FeTl12 (Im-3)

This crystal was derived from FeAl12 (Im-3; itself a constructed crystal) by replacing Al by Tl.

The geometry is from r2SCAN (VASP, 450 eV cutoff) under symmetry constraints. Values from PBEsol (VASP) and the machine-learned potential SevenNet-l3i5 follow a separate relaxation.

Computing times, on virtual CPUs of a shared Intel Xeon server
Method | k-points | One run
r2SCAN (VASP) | 6×6×6 | not given
r2SCAN (GPAW) | 6×6×6 | 83 min on 8 CPUs
PBEsol (VASP) | 6×6×6 | not given
mBEEF (VASP) | 6×6×6 | not given
SevenNet-l3i5 | n/a | under 1 s on 1 CPU
One run is the wall time to compute the 13-atom cell from scratch, at fixed geometry with those k-points, plus any analysis of its bands, orbitals and charges, which differs between methods.

r2SCAN tends to overstate a metal's moments. The density of states is a broadened average over interpolated bands, and can be 20% or more from the value at the Fermi level itself. The spins were started parallel, and another order may lie lower.

The crystal is cubic (Im-3). Its primitive cell in extended XYZ format, in Å:
13
Lattice="4.5299 -4.5299 4.5299 -4.5299 4.5299 4.5299 -4.5299 -4.5299 -4.5299" pbc="T T T"
Tl -6.281 -1.643 0
Tl 1.751 -2.887 4.53
Tl -1.751 -2.887 4.53
Tl -2.779 -1.643 0
Tl -2.887 -4.53 -1.751
Tl -1.643 0 6.281
Tl -1.643 0 2.779
Tl -2.887 -4.53 1.751
Tl 0 -2.779 1.643
Tl -4.53 -1.751 2.887
Tl -4.53 1.751 2.887
Tl 0 -6.281 1.643
Fe 0 0 0

Property | r2SCAN | PBEsol | SevenNet-l3i5
Formation energy (eV/atom) | 0.188 | 0.183 | 0.159
Spin moment per atom (μB) | 0.23 | 0.21 | n/a
Volume per atom (Å³) | 28.60 | 27.09 | 30.62
Density of states within 0.4 eV of E_F (states/eV per atom) | 0.66 | 0.66 | n/a

It has no band gap in r2SCAN, and the states at the Fermi level are mainly Fe d and Tl p.

At 0 K, SevenNet-l3i5 finds a vibration that is very soft or unstable. In r2SCAN it is unstable against its elements.